Relaxed structures from a DFT study of rutile TiO2; (110) film strained 25% of the way to the lattice of IrO2

They can include metastable forms, forms that only their symmetry keeps from distorting, and reference structures, such as a clean host or a free molecule. Many lattices were held, and may come from another functional. Learned potentials proposed many of the starting structures, and made any amorphous part.

A crystal, started in the rutile structure (TiO2), loosely relaxed in PBEsol while clamped as a (110) film:
{"group": "Cmm2", "cell": {"a": 6.453, "b": 6.464, "c": 2.993}, "sites": [["O", "4d", 0.1958, 0.5, 0.4836], ["O", "4e", 0, 0.1958, 0.9837], ["Ti", "2a", 0, 0, 0.5143], ["Ti", "2b", 0, 0.5, 0.0122]]}

A crystal, started in the rutile structure (TiO2), relaxed in r2SCAN+rVV10 while clamped as a (110) film:
{"group": "P4_2/mnm", "cell": {"a": 4.556, "c": 3.003}, "sites": [["O", "4f", 0.1954, 0.8046, 0.5], ["Ti", "2a", 0, 0, 0]]}

A crystal, started in the rutile structure (TiO2), relaxed in LDA while clamped as a (110) film:
{"group": "Cmmm", "cell": {"a": 6.396, "b": 6.397, "c": 2.974}, "sites": [["O", "4h", 0.1956, 0, 0.5], ["O", "4i", 0, 0.3044, 0], ["Ti", "2a", 0, 0, 0], ["Ti", "2c", 0, 0.5, 0.5]]}
